Relaxed point defects in CaCdW2O8 (I-4)

Each is one defect in a periodic cell, named by the atoms that it adds and removes. Nearby atoms may have rearranged, and its site needn't be the most stable one. Unless it was free, the lattice is the bulk crystal's, which may come from another functional.

O in place of one Ca atom (Ca4Cd5O41W10, charge -1, atomic moments summing to 0.8 μB), loosely relaxed in r2SCAN:
60
Lattice="-7.82 -2.6067 5.6169 -7.82 -2.6067 -5.6169 2.6067 -7.82 5.6169" pbc="T T T"
O -9.44 -3.647 -3.819
Cd -7.822 -5.087 -2.96
W -5.219 -2.54 -2.911
O -6.085 -3.744 -1.88
O -11.38 -3.833 -1.837
O -8.533 -4.065 -0.952
O -6.485 -7.06 -0.875
O -3.427 -3.814 -0.916
Ca -10.393 -5.245 -0.062
Ca -5.208 -5.08 -0.015
W -7.626 -7.998 0.209
W -2.655 -2.609 0.158
O -8.966 -6.986 0.821
O -6.584 -3.275 0.946
O -4.046 -1.715 0.929
O -14.182 -7.081 1.008
O -3.848 -6.869 1.033
O -1.343 -3.586 1.031
O -6.798 -8.742 1.619
O -3.799 -9.517 1.676
O -6.554 -6.041 1.694
O -3.8 -4.241 1.771
O -1.244 -6.144 1.878
O -11.68 -5.966 1.86
O -9.06 -4.462 1.874
O -9.255 -9.549 1.972
W -2.487 -5.111 2.683
W -7.901 -10.426 2.802
Cd -5.085 -7.791 2.804
Cd -10.399 -7.686 2.758
W -7.779 -5.306 2.796
Cd -5.313 -2.526 2.805
O -12.2 -8.782 3.596
O -1.883 -9.055 3.695
O -8.542 -6.663 3.692
O -3.335 -6.282 3.735
O -1.617 -3.959 3.733
O -6.868 -4.143 3.793
O -6.983 -9.509 4.05
O -11.452 -11.272 4.433
O -4.446 -9.077 4.616
O -5.986 -6.554 4.583
O -9.702 -4.186 4.589
O -4.403 -3.756 4.558
O -9.653 -9.075 4.758
O -0.626 -6.632 4.85
O 1.838 -7.058 4.986
W -5.232 -5.119 5.426
W -5.271 -10.421 5.511
W -10.467 -10.373 5.645
Ca -2.658 -7.739 5.609
Ca -7.753 -7.861 5.652
O -3.92 -5.85 6.376
O -9.177 -11.309 6.493
O -6.48 -9.715 6.611
O -4.083 -8.4 7.48
O -6.519 -7.082 7.658
Cd -7.856 -10.609 8.388
W -5.177 -7.667 8.657
O -5.914 -9.498 9.261

O in place of one Ca atom (Ca4Cd5O41W10, charge -3, atomic moments summing to 0.9 μB), loosely relaxed in r2SCAN:
60
Lattice="-7.82 -2.6067 5.6169 -7.82 -2.6067 -5.6169 2.6067 -7.82 5.6169" pbc="T T T"
O -9.434 -3.594 -3.787
Cd -7.808 -5.244 -2.866
W -5.186 -2.548 -2.806
O -6.05 -3.822 -1.852
O -11.299 -3.86 -1.795
O -7.043 -6.591 -1.064
O -3.402 -3.843 -1
O -8.553 -4.127 -0.939
W -7.84 -2.645 -0.183
Ca -5.213 -5.227 -0.073
Ca -10.432 -5.279 -0.038
W -2.637 -2.645 0.107
W -7.641 -7.808 0.161
O -5.802 -8.291 0.397
O -6.589 -3.377 0.89
O -4.026 -1.815 0.898
O -9.056 -6.937 0.972
O -3.591 -6.855 0.966
O -1.378 -3.601 1.059
O -6.597 -6.041 1.644
O -3.875 -4.344 1.721
O -3.761 -9.589 1.764
O -11.766 -6.013 1.841
O -7.209 -8.59 1.903
O -1.114 -6.088 1.902
O -9.183 -4.417 1.9
O -9.378 -9.744 1.983
W -2.541 -5.219 2.612
Cd -5.14 -7.888 2.67
Cd -10.428 -7.806 2.747
W -7.86 -5.311 2.723
W -7.89 -10.388 2.822
Cd -5.298 -2.585 2.766
O -12.184 -9.074 3.743
O -1.736 -9.043 3.705
O -3.338 -6.421 3.669
O -6.957 -4.145 3.698
O -1.865 -4.011 3.719
O -8.576 -6.593 3.754
O -6.843 -9.565 4.089
O -11.268 -11.496 4.421
O -4.309 -9.175 4.509
O -5.957 -6.581 4.524
O -9.474 -9.11 4.595
O -4.492 -3.832 4.582
O -9.643 -4.107 4.68
O -0.629 -6.52 4.893
W -10.332 -10.417 5.491
W -5.279 -5.186 5.475
Ca -7.705 -7.874 5.607
Ca -2.602 -7.762 5.567
O -3.943 -5.909 6.423
O -9.115 -11.274 6.479
O -6.384 -9.713 6.562
O -6.499 -4.534 6.573
O -3.947 -8.577 7.34
O -6.408 -7.053 7.418
W -5.153 -7.838 8.429
Cd -7.717 -10.451 8.51
O -5.992 -9.172 9.217

O in place of one Cd atom (Ca5Cd4O41W10, charge +2), loosely relaxed in r2SCAN:
60
Lattice="-7.82 -2.6067 5.6169 -7.82 -2.6067 -5.6169 2.6067 -7.82 5.6169" pbc="T T T"
W -5.114 -2.561 -2.901
Cd -7.662 -5.118 -2.737
O -11.227 -4.043 -2.007
O -6.028 -3.658 -1.826
O -6.915 -6.7 -0.97
O -8.489 -4.05 -0.896
O -3.408 -3.734 -0.85
W -7.828 -8.028 -0.073
Ca -10.274 -5.339 -0.028
Ca -5.371 -5.053 -0.012
Ca -5.183 -10.365 0.107
W -2.564 -2.529 0.124
O -9.058 -7.181 0.878
O -3.89 -1.62 0.877
O -6.504 -3.229 1.016
O -6.855 -9.012 1.075
O -4.09 -6.822 1.13
O -1.432 -3.859 1.054
O -14.153 -6.764 1.152
O -3.553 -9.309 1.647
O -1.419 -1.257 1.66
O -1.578 -6.474 1.844
O -6.577 -5.971 1.836
O -3.937 -4.225 1.834
O -11.593 -6.049 1.925
O -8.952 -4.512 1.937
O -9.332 -9.689 1.982
W -2.363 -4.902 2.331
O -4.429 -7.115 2.461
W -7.892 -10.584 2.606
Cd -10.411 -7.865 2.856
Cd -5.342 -2.5 2.881
W -7.732 -5.281 2.991
O -3.677 -6.424 3.316
O -1.752 -9.119 3.714
O -7.121 -9.573 3.808
O -12.277 -8.955 3.786
O -8.661 -6.631 3.779
O -1.706 -4.121 3.753
O -6.964 -3.873 3.905
O -0.948 -6.621 4.591
O -6.226 -6.244 4.613
O -9.516 -4.082 4.613
O -4.367 -3.885 4.603
O -11.204 -11.522 4.715
O -4.57 -9.08 4.708
O -9.76 -9.164 4.888
Ca -7.625 -7.966 5.45
W -5.245 -10.428 5.628
Ca -2.78 -7.83 5.62
W -5.282 -5.063 5.581
W -10.337 -10.502 5.884
O -8.9 -11.383 6.406
O -4.012 -5.978 6.409
O -6.537 -9.703 6.66
O -6.571 -6.964 7.494
O -4.109 -8.498 7.616
Cd -7.702 -10.515 8.467
W -5.347 -7.691 8.602
O -6.116 -9.041 9.585

O in place of one Cd atom (Ca5Cd4O41W10, charge -2), loosely relaxed in r2SCAN:
60
Lattice="-7.82 -2.6067 5.6169 -7.82 -2.6067 -5.6169 2.6067 -7.82 5.6169" pbc="T T T"
O -9.098 -3.288 -3.773
Cd -7.881 -5.175 -2.852
W -5.181 -2.631 -2.677
O -11.216 -4.052 -1.921
O -6.155 -3.899 -1.824
O -4.148 -1.482 -1.724
O -7.159 -6.455 -1.034
O -8.679 -3.983 -0.956
O -3.553 -3.989 -0.864
W -8.209 -7.711 -0.306
W -7.722 -2.666 -0.143
W -2.589 -2.674 -0.081
Ca -10.461 -5.232 0.034
Ca -5.167 -10.149 0.076
Ca -5.32 -5.485 0.185
O -6.815 -8.464 0.678
O -5.49 -7.896 0.753
O -9.367 -7.083 0.905
O -6.499 -3.429 0.891
O -3.738 -1.778 0.946
O -14.368 -6.874 1.081
O -3.518 -6.706 1.147
O -1.445 -3.472 1.059
O -3.463 -9.486 1.748
O -9.083 -9.599 1.891
O -1.183 -6.105 1.86
O -6.868 -5.887 1.933
O -11.784 -6.133 1.968
O -9.13 -4.39 1.975
O -3.957 -4.36 2.011
W -2.672 -5.415 2.703
W -7.836 -10.476 2.846
Cd -5.222 -2.624 2.834
Cd -10.445 -7.87 2.877
W -7.912 -5.115 3.084
O -12.284 -9.15 3.734
O -6.991 -3.7 3.782
O -7.036 -9.335 3.938
O -8.871 -6.471 3.94
O -3.412 -6.501 3.853
O -1.748 -4.258 3.851
O -4.19 -9.296 4.5
O -9.585 -9.274 4.638
O -0.862 -6.689 4.6
O -6.319 -6.184 4.629
O -11.138 -11.615 4.743
O -9.412 -4.017 4.667
O -4.441 -3.962 4.835
Ca -7.799 -7.859 5.584
Ca -2.605 -7.908 5.603
W -5.34 -5.193 5.743
W -10.303 -10.442 5.787
O -6.215 -9.543 6.544
O -8.878 -11.219 6.552
O -4.105 -6.2 6.639
O -6.499 -6.925 7.326
O -3.779 -8.653 7.5
W -5.161 -7.761 8.253
Cd -7.689 -10.419 8.426
O -5.987 -8.973 9.266

O in place of one Cd atom (Ca5Cd4O41W10, charge +1, atomic moments summing to 0.9 μB), loosely relaxed in r2SCAN:
60
Lattice="-7.82 -2.6067 5.6169 -7.82 -2.6067 -5.6169 2.6067 -7.82 5.6169" pbc="T T T"
W -5.111 -2.557 -2.891
Cd -7.648 -5.125 -2.73
O -11.234 -4.04 -2.005
O -6.025 -3.666 -1.819
O -6.901 -6.712 -0.975
O -8.486 -4.052 -0.899
O -3.419 -3.73 -0.832
W -7.825 -8.026 -0.071
Ca -10.271 -5.331 -0.014
Ca -5.375 -5.069 0.003
Ca -5.177 -10.38 0.098
W -2.567 -2.527 0.134
O -9.062 -7.179 0.864
O -3.892 -1.608 0.89
O -1.409 -3.855 1.04
O -6.493 -3.22 1.01
O -6.849 -9.015 1.075
O -14.179 -6.808 1.148
O -4.083 -6.838 1.149
O -3.537 -9.364 1.61
O -1.423 -1.265 1.666
O -6.617 -5.931 1.813
O -3.915 -4.22 1.835
O -1.564 -6.469 1.861
O -11.596 -6.048 1.933
O -8.986 -4.477 1.949
O -9.337 -9.684 1.991
W -2.337 -4.892 2.324
O -4.383 -7.141 2.5
W -7.902 -10.585 2.604
Cd -10.408 -7.857 2.861
Cd -5.35 -2.511 2.891
W -7.751 -5.27 2.974
O -3.664 -6.405 3.34
O -1.759 -9.104 3.715
O -1.688 -4.107 3.749
O -7.122 -9.575 3.802
O -12.28 -8.947 3.776
O -8.664 -6.633 3.768
O -6.957 -3.88 3.908
O -0.944 -6.62 4.598
O -6.212 -6.259 4.607
O -9.524 -4.077 4.629
O -4.361 -3.867 4.622
O -11.226 -11.491 4.685
O -4.56 -9.086 4.698
O -9.773 -9.148 4.908
Ca -7.623 -7.959 5.424
W -5.242 -10.43 5.624
Ca -2.779 -7.827 5.628
W -5.285 -5.064 5.57
W -10.354 -10.507 5.879
O -8.902 -11.372 6.383
O -4.02 -5.985 6.403
O -6.543 -9.697 6.632
O -6.587 -6.993 7.504
O -4.123 -8.497 7.606
Cd -7.7 -10.513 8.462
W -5.348 -7.7 8.608
O -6.115 -9.061 9.579

O in place of one Cd atom (Ca5Cd4O41W10, charge -1, atomic moments summing to 0.8 μB), loosely relaxed in r2SCAN:
60
Lattice="-7.82 -2.6067 5.6169 -7.82 -2.6067 -5.6169 2.6067 -7.82 5.6169" pbc="T T T"
O -9.104 -3.317 -3.784
Cd -7.847 -5.147 -2.874
W -5.195 -2.596 -2.695
O -11.24 -4.038 -1.901
O -6.126 -3.885 -1.826
O -4.172 -1.458 -1.728
O -7.117 -6.444 -1.014
O -8.678 -3.99 -0.97
O -3.513 -3.98 -0.867
W -8.327 -7.62 -0.432
W -7.76 -2.641 -0.153
W -2.581 -2.666 -0.055
Ca -5.159 -10.305 0.043
Ca -10.488 -5.193 0.049
Ca -5.316 -5.32 0.11
O -5.618 -7.929 0.646
O -6.824 -8.507 0.696
O -9.325 -7.07 0.912
O -6.529 -3.389 0.886
O -3.744 -1.777 0.96
O -14.348 -6.885 1.052
O -1.441 -3.487 1.071
O -3.593 -6.689 1.171
O -3.525 -9.461 1.753
O -9.063 -9.589 1.921
O -1.224 -6.129 1.862
O -6.786 -5.921 1.903
O -9.097 -4.428 1.945
O -11.791 -6.097 1.957
O -3.987 -4.343 2.004
W -2.739 -5.46 2.646
Cd -5.235 -2.605 2.847
W -7.826 -10.489 2.856
Cd -10.457 -7.87 2.897
W -7.868 -5.161 3.032
O -12.287 -9.155 3.787
O -1.738 -4.287 3.832
O -6.974 -3.75 3.775
O -8.801 -6.508 3.896
O -3.397 -6.512 3.866
O -7.018 -9.356 3.952
O -4.222 -9.276 4.497
O -6.237 -6.232 4.629
O -9.603 -9.252 4.677
O -0.779 -6.698 4.652
O -9.411 -4.038 4.66
O -11.181 -11.576 4.787
O -4.403 -3.98 4.813
Ca -7.776 -7.854 5.592
Ca -2.598 -7.917 5.638
W -5.298 -5.206 5.737
W -10.322 -10.416 5.817
O -8.907 -11.206 6.581
O -6.242 -9.54 6.566
O -4.065 -6.18 6.667
O -6.49 -6.92 7.363
O -3.785 -8.64 7.533
W -5.164 -7.76 8.296
Cd -7.664 -10.448 8.431
O -5.987 -8.983 9.302

O in place of one Cd atom (Ca5Cd4O41W10, charge -3, atomic moments summing to 0.9 μB), loosely relaxed in r2SCAN:
60
Lattice="-7.82 -2.6067 5.6169 -7.82 -2.6067 -5.6169 2.6067 -7.82 5.6169" pbc="T T T"
O -9.204 -3.656 -3.756
Cd -7.848 -5.248 -2.786
W -5.177 -2.554 -2.697
O -11.247 -3.93 -1.871
O -6.048 -3.852 -1.783
O -7.106 -6.589 -1.134
O -8.551 -4.046 -0.866
O -3.476 -3.782 -0.932
W -7.745 -2.647 -0.064
Ca -10.384 -5.255 0.002
Ca -5.251 -10.27 0.133
W -7.694 -7.842 0.1
Ca -5.245 -5.34 0.097
W -2.6 -2.618 0.109
O -5.725 -7.818 0.244
O -9.087 -7.048 0.937
O -14.364 -6.999 1.047
O -1.377 -3.598 1.007
O -6.497 -3.363 1.006
O -3.871 -1.694 0.991
O -3.513 -6.794 1.203
O -7.019 -9.05 1.382
O -3.633 -9.599 1.736
O -6.753 -5.942 1.79
O -3.91 -4.299 1.806
O -11.728 -6.001 1.964
O -1.12 -6.041 1.969
O -9.127 -4.417 1.987
O -9.349 -9.67 2.055
W -2.591 -5.227 2.694
W -7.85 -10.446 2.755
Cd -10.431 -7.811 2.839
Cd -5.208 -2.571 2.85
W -7.847 -5.208 2.958
O -1.9 -3.914 3.688
O -12.219 -9.082 3.794
O -1.705 -9.049 3.798
O -8.678 -6.564 3.832
O -6.983 -3.885 3.849
O -3.335 -6.263 3.907
O -7.039 -9.477 3.989
O -4.268 -9.237 4.589
O -6.122 -6.347 4.627
O -11.254 -11.543 4.668
O -9.594 -9.109 4.736
O -9.524 -4.041 4.721
O -0.678 -6.507 4.752
O -4.478 -3.792 4.752
Ca -7.721 -7.88 5.609
Ca -2.631 -7.734 5.615
W -5.279 -5.138 5.628
W -10.334 -10.396 5.719
O -8.973 -11.226 6.539
O -6.35 -9.64 6.573
O -4.005 -5.958 6.592
O -6.412 -7.039 7.424
O -3.914 -8.559 7.476
Cd -7.76 -10.42 8.452
W -5.188 -7.81 8.474
O -5.975 -9.206 9.29

O in place of one W atom (Ca5Cd5O41W9, charge +2), loosely relaxed in r2SCAN:
60
Lattice="-7.82 -2.6067 5.6169 -7.82 -2.6067 -5.6169 2.6067 -7.82 5.6169" pbc="T T T"
O -9.094 -3.278 -3.828
W -5.152 -2.653 -2.937
Cd -7.806 -5.002 -2.84
O -5.923 -3.838 -1.863
O -11.116 -3.913 -1.813
O -4.377 -1.481 -1.829
O -5.449 -6.79 -1.309
O -6.7 -6.348 -1.022
O -3.243 -3.944 -0.951
O -8.522 -3.831 -0.951
W -7.897 -7.88 -0.291
W -2.446 -2.55 -0.138
Ca -10.284 -5.193 0.036
Ca -4.989 -4.964 0.174
O -6.597 -8.551 0.698
O -8.938 -7.051 0.884
O -1.17 -3.252 0.903
O -3.666 -1.793 0.911
O -3.994 -6.974 0.967
O -6.357 -3.24 0.955
O -14.089 -6.908 1.067
O -8.799 -4.206 1.712
O -9.196 -9.693 1.84
O -3.818 -9.531 1.779
O -11.604 -6.091 1.817
O -1.532 -6.066 1.797
O -6.444 -5.908 1.903
O -3.723 -4.305 2.045
Cd -10.297 -7.803 2.735
W -7.847 -10.425 2.752
Cd -5.272 -7.811 2.766
W -7.704 -5.092 2.852
W -2.572 -5.273 2.999
Cd -4.999 -2.633 3.117
O -7.142 -9.06 3.656
O -8.613 -6.377 3.72
O -3.451 -6.608 3.809
O -1.381 -4.152 3.902
O -6.811 -3.898 3.857
O -9.477 -3.883 4.435
O -11.302 -11.61 4.598
O -9.813 -9.192 4.622
O -4.621 -9.11 4.635
O -0.937 -6.703 4.694
O -4.08 -4.153 4.71
O -6.023 -6.452 4.799
Ca -12.977 -12.992 5.585
Ca -7.958 -7.792 5.551
W -10.512 -10.443 5.696
W -5.337 -10.311 5.708
Ca -2.679 -8.024 5.668
W -5.074 -5.28 5.745
O -6.765 -9.58 6.462
O -9.188 -11.31 6.592
O -3.955 -6.224 6.777
O -3.962 -9.707 7.189
O -6.624 -6.951 7.602
Cd -7.93 -10.514 8.327
O -5.926 -7.776 8.361
O -6.787 -8.609 9.089

O in place of one W atom (Ca5Cd5O41W9, charge +4), loosely relaxed in r2SCAN:
60
Lattice="-7.82 -2.6067 5.6169 -7.82 -2.6067 -5.6169 2.6067 -7.82 5.6169" pbc="T T T"
O -9.194 -3.325 -3.822
W -5.223 -2.572 -2.96
Cd -7.82 -5.069 -2.76
O -11.202 -4.027 -1.902
O -6.044 -3.64 -1.774
O -8.715 -3.81 -1.058
O -6.91 -6.184 -0.87
O -3.274 -4 -0.942
W -7.713 -7.571 -0.082
Ca -5.251 -10.368 0
Ca -10.337 -5.272 0.002
W -2.504 -2.662 -0.015
Ca -5.114 -5.05 0.075
O -6.701 -3.304 0.726
O -3.924 -6.925 0.819
O -6.476 -8.352 0.907
O -3.806 -1.835 0.869
O -8.956 -6.965 1.021
O -1.286 -3.405 1.111
O -14.218 -6.853 1.171
O -3.855 -9.45 1.732
O -11.772 -6.18 1.802
O -1.417 -6.149 1.752
O -8.948 -4.371 1.786
O -9.018 -9.637 1.876
O -6.441 -5.826 1.993
O -3.797 -4.333 1.959
Cd -5.156 -7.64 2.738
Cd -10.278 -7.788 2.793
W -2.514 -5.246 2.832
W -7.819 -10.467 2.885
W -7.784 -5.125 2.937
Cd -5.084 -2.717 3.055
O -12.587 -9.351 3.36
O -1.754 -9.211 3.679
O -8.548 -6.495 3.83
O -3.294 -6.532 3.774
O -6.947 -3.818 3.84
O -1.458 -4.248 3.944
O -6.906 -9.253 3.964
O 0.458 -6.484 4.075
O -11.357 -11.641 4.519
O -9.647 -9.317 4.517
O -4.483 -8.89 4.53
O -9.494 -4.081 4.525
O -4.24 -4.081 4.739
O -0.7 -6.676 4.873
O -5.983 -6.362 4.943
W -5.505 -10.115 5.337
W -10.495 -10.498 5.58
Ca -2.601 -7.941 5.624
Ca -7.911 -7.789 5.645
W -5.08 -5.159 5.89
O -9.227 -11.42 6.501
O -6.61 -9.529 6.58
O -3.832 -6.161 6.76
O -3.925 -9.882 6.931
O -6.423 -6.925 7.594
Cd -7.887 -10.681 8.171
O -5.531 -7.54 8.347

O in place of one W atom (Ca5Cd5O41W9, charge -2), loosely relaxed in r2SCAN:
60
Lattice="-7.82 -2.6067 5.6169 -7.82 -2.6067 -5.6169 2.6067 -7.82 5.6169" pbc="T T T"
O -9.224 -3.314 -3.65
W -5.254 -2.63 -2.742
Cd -7.967 -5.007 -2.619
O -11.355 -3.919 -1.917
O -5.977 -3.968 -1.787
O -3.376 -3.764 -1.098
O -7.064 -6.488 -1.006
O -8.765 -3.612 -0.935
O -1.851 -1.096 -0.95
W -2.581 -2.495 -0.095
W -7.805 -7.743 0.028
Ca -5.145 -5.343 -0.024
Ca -10.533 -5.043 0.005
O -6.429 -8.658 0.695
O -6.892 -3.965 0.925
O -1.329 -3.284 0.924
O -3.897 -1.844 0.899
O -3.804 -7.057 1.038
O -9.03 -6.872 1.078
O -8.938 -9.587 1.745
O -6.535 -6.261 1.822
O -11.913 -6.036 1.757
O -1.351 -5.846 1.842
O -3.943 -9.746 1.891
O -3.925 -4.412 1.87
O -9.297 -4.319 1.892
W -7.82 -5.162 2.558
Cd -10.331 -7.817 2.847
Cd -5.121 -7.83 2.783
Cd -5.245 -2.614 2.829
W -2.636 -5.161 2.868
W -7.852 -10.296 2.989
O -6.895 -8.884 3.622
O -1.768 -9.117 3.732
O -7.024 -4.01 3.664
O -3.401 -6.486 3.814
O -8.581 -6.281 3.756
O -1.888 -3.818 3.804
O -11.575 -9.175 4.134
O -9.159 -9.319 4.491
O -4.304 -9.304 4.523
O -0.876 -6.296 4.615
O -11.34 -11.841 4.677
O -4.467 -4.004 4.702
O -5.877 -6.562 4.876
W -10.598 -10.336 5.319
Ca -7.832 -7.732 5.537
Ca -7.794 -2.715 5.649
Ca -2.657 -7.888 5.674
W -5.145 -10.287 5.799
W -5.132 -5.25 5.807
O -9.302 -11.088 6.427
O -6.615 -9.502 6.467
O -3.799 -6.053 6.703
O -6.545 -4.6 6.731
O -4.026 -9.329 7.085
O -6.268 -7.28 7.753
Cd -8.014 -10.376 8.239
O -5.486 -8.05 8.47
O -6.147 -9.014 9.11

O in place of one W atom (Ca5Cd5O41W9, charge +1, atomic moments summing to 0.9 μB), loosely relaxed in r2SCAN:
60
Lattice="-7.82 -2.6067 5.6169 -7.82 -2.6067 -5.6169 2.6067 -7.82 5.6169" pbc="T T T"
O -9.082 -3.313 -3.809
W -5.13 -2.642 -2.935
Cd -7.743 -5.088 -2.826
O -5.917 -3.803 -1.863
O -11.117 -3.92 -1.799
O -4.358 -1.468 -1.82
O -5.4 -6.694 -1.251
O -6.735 -6.289 -0.981
O -3.269 -3.945 -0.962
O -8.515 -3.833 -0.972
W -7.81 -7.864 -0.322
W -2.474 -2.549 -0.153
Ca -10.267 -5.217 0.037
Ca -4.998 -5.002 0.181
O -6.568 -8.574 0.719
O -8.89 -7.045 0.847
O -6.354 -3.26 0.944
O -1.208 -3.254 0.879
O -3.679 -1.786 0.918
O -3.953 -6.983 1.042
O -14.084 -6.885 1.06
O -8.783 -4.22 1.701
O -3.812 -9.53 1.793
O -11.58 -6.095 1.83
O -1.535 -6.056 1.792
O -9.19 -9.708 1.857
O -6.43 -5.913 1.938
O -3.75 -4.304 2.06
Cd -10.287 -7.815 2.716
W -7.834 -10.444 2.758
Cd -5.268 -7.817 2.781
W -7.706 -5.101 2.859
W -2.582 -5.277 2.997
Cd -5.006 -2.635 3.133
O 0.962 -5.962 3.441
O -7.136 -9.072 3.657
O -8.631 -6.388 3.714
O -3.456 -6.602 3.838
O -1.44 -4.132 3.89
O -6.832 -3.883 3.855
O -9.479 -3.885 4.432
O -11.292 -11.628 4.639
O -9.818 -9.193 4.64
O -4.617 -9.1 4.647
O -0.929 -6.674 4.7
O -6.044 -6.435 4.747
O -4.116 -4.15 4.737
Ca -12.977 -12.999 5.607
Ca -7.947 -7.785 5.57
W -10.507 -10.443 5.723
W -5.334 -10.324 5.699
Ca -2.658 -8 5.663
W -5.099 -5.302 5.749
O -6.787 -9.622 6.424
O -9.178 -11.316 6.614
O -3.948 -6.232 6.758
O -3.961 -9.73 7.189
O -6.7 -6.926 7.46
O -5.972 -7.801 8.227
Cd -7.911 -10.467 8.343

O in place of one W atom (Ca5Cd5O41W9, charge -1, atomic moments summing to 0.8 μB), loosely relaxed in r2SCAN:
60
Lattice="-7.82 -2.6067 5.6169 -7.82 -2.6067 -5.6169 2.6067 -7.82 5.6169" pbc="T T T"
O -9.232 -3.361 -3.704
W -5.242 -2.623 -2.739
Cd -7.912 -5.038 -2.633
O -5.959 -3.967 -1.794
O -11.382 -3.797 -1.846
O -3.381 -3.744 -1.061
O -6.968 -6.516 -1.031
O -8.709 -3.67 -0.938
O -1.871 -1.124 -0.928
W -7.778 -7.735 -0.003
Ca -5.131 -5.29 -0.004
Ca -10.485 -5.059 -0.003
W -2.6 -2.493 -0.034
O -6.468 -8.682 0.748
O -1.318 -3.294 0.938
O -3.86 -7.108 0.99
O -8.994 -6.827 1.02
O -6.834 -3.921 0.957
O -3.917 -1.824 0.968
O -8.992 -9.553 1.729
O -6.498 -6.241 1.822
O -11.864 -5.993 1.776
O -1.37 -5.882 1.849
O -3.938 -9.744 1.892
O -3.888 -4.417 1.87
O -9.248 -4.282 1.879
W -7.792 -5.154 2.561
Cd -5.165 -7.843 2.812
Cd -10.324 -7.692 2.76
Cd -5.255 -2.629 2.824
W -7.859 -10.319 2.885
W -2.615 -5.155 2.893
O -6.987 -8.955 3.663
O -8.577 -6.302 3.711
O -7.01 -4.03 3.704
O -1.799 -9.099 3.755
O -3.416 -6.475 3.822
O -1.845 -3.797 3.798
O -11.498 -9.176 4.038
O -9.397 -9.145 4.532
O -4.351 -9.295 4.553
O -0.869 -6.279 4.589
O -11.333 -11.843 4.671
O -4.442 -3.977 4.682
O -5.897 -6.583 4.833
W -10.562 -10.396 5.389
Ca -7.857 -7.701 5.568
Ca -7.797 -2.72 5.634
Ca -2.688 -7.881 5.682
W -5.137 -5.257 5.741
W -5.184 -10.312 5.799
O -6.663 -9.523 6.44
O -9.268 -11.102 6.451
O -3.827 -6.027 6.685
O -6.515 -4.614 6.713
O -4.094 -9.307 7.139
O -6.246 -7.389 7.726
Cd -7.992 -10.382 8.295
O -5.47 -8.146 8.453
O -6.131 -9.097 9.121

Ca in place of one O atom (Ca6Cd5O39W10, charge +2), loosely relaxed in r2SCAN:
60
Lattice="-7.82 -2.6067 5.6169 -7.82 -2.6067 -5.6169 2.6067 -7.82 5.6169" pbc="T T T"
O -9.157 -3.452 -3.797
Cd -8.072 -5.206 -2.833
W -5.337 -2.284 -2.79
O -11.304 -3.919 -1.824
O -6.127 -3.585 -1.768
O -6.851 -6.347 -1.053
O -3.464 -4.193 -1.061
O -8.726 -3.846 -1.081
W -7.759 -7.701 -0.19
W -7.761 -2.597 -0.18
W -2.554 -2.889 -0.139
Ca -0.096 -0.057 0.033
Ca -10.46 -5.19 0.064
Ca -5.276 -5.11 0.346
O -3.785 -2.001 0.767
O -6.607 -8.507 0.893
O -8.979 -6.955 0.902
O -6.607 -3.375 0.937
O -3.94 -6.915 0.956
O -1.301 -3.557 0.977
O -3.995 -9.456 1.719
O -8.996 -9.735 1.811
O -1.351 -6.134 1.879
O -9.116 -4.398 1.919
O -3.739 -4.404 1.92
O -11.961 -5.91 1.99
O -6.639 -5.941 1.986
Cd -9.944 -7.92 2.723
Cd -5.084 -2.641 2.739
Cd -5.336 -7.762 2.785
W -7.78 -10.501 2.87
Ca -12.906 -7.95 2.907
W -2.516 -5.253 2.922
W -7.906 -5.17 2.982
O -1.766 -8.897 3.721
O -7.013 -9.159 3.79
O -8.666 -6.549 3.909
O -3.553 -6.345 3.903
O -6.949 -3.98 3.936
O -1.717 -3.928 3.861
O -11.524 -11.535 4.503
O -4.335 -9.071 4.517
O -0.935 -6.322 4.546
O -9.55 -4.202 4.532
O -9.667 -9.209 4.647
O -6.051 -6.546 4.642
O -4.43 -3.795 4.626
W -5.184 -5.199 5.46
W -10.565 -10.417 5.596
Ca -2.568 -7.774 5.62
Ca -7.713 -7.886 5.722
O -6.378 -9.676 6.489
O -9.347 -11.303 6.566
O -3.895 -5.824 6.563
O -6.391 -4.582 6.665
O -3.64 -8.712 7.481
O -6.116 -7.197 7.622
Cd -7.79 -10.433 8.401
W -5.026 -8.288 8.548
O -6.242 -9.243 9.548

Ca in place of one O atom (Ca6Cd5O39W10, charge +3, atomic moments summing to 0.8 μB), loosely relaxed in r2SCAN:
60
Lattice="-7.82 -2.6067 5.6169 -7.82 -2.6067 -5.6169 2.6067 -7.82 5.6169" pbc="T T T"
O -9.123 -3.412 -3.75
Cd -8.024 -5.196 -2.858
W -5.365 -2.361 -2.877
O -6.271 -3.639 -1.909
O -11.343 -3.936 -1.831
O -6.754 -6.339 -1.006
O -3.519 -4.22 -1.037
O -8.814 -3.782 -1.05
W -7.76 -7.638 -0.162
W -2.551 -2.899 -0.18
Ca -0.149 -0.049 -0.007
Ca -10.462 -5.177 0.065
Ca -5.233 -5.102 0.453
O -3.758 -2.014 0.75
O -6.554 -3.318 0.763
O -6.582 -8.479 0.864
O -8.968 -6.893 0.932
O -1.339 -3.534 0.984
O -3.944 -6.905 1.08
O -3.87 -9.473 1.505
O -8.943 -9.713 1.848
O -1.35 -6.114 1.912
O -9.105 -4.315 1.861
O -11.928 -5.973 1.996
O -6.681 -5.892 2.026
O -3.73 -4.4 2.045
Cd -9.922 -7.87 2.71
Cd -5.391 -7.723 2.79
Cd -5.06 -2.684 2.801
W -7.769 -10.511 2.923
Ca -12.886 -8.084 3.045
W -2.476 -5.246 3.007
W -7.953 -5.087 2.988
O -1.803 -9.009 3.694
O -6.976 -3.827 3.81
O -7.047 -9.169 3.901
O -8.692 -6.491 3.939
O -1.624 -3.915 3.904
O -3.477 -6.33 4.039
O -4.307 -9.085 4.324
O -11.778 -11.295 4.433
O -9.547 -4.193 4.498
O -9.901 -9.209 4.623
O -0.876 -6.303 4.578
O -6.002 -6.537 4.678
O -4.419 -3.856 4.721
W -5.122 -10.375 5.317
W -10.668 -10.445 5.636
Ca -2.461 -7.834 5.637
W -5.074 -5.287 5.574
Ca -7.72 -7.819 5.761
O -9.305 -11.281 6.48
O -6.094 -9.446 6.566
O -3.821 -5.942 6.733
O -6.335 -4.642 6.685
O -3.569 -8.785 7.489
O -6.225 -7.171 7.645
Cd -7.945 -10.512 8.347
W -5.18 -8.557 8.272
O -6.289 -9.461 9.372
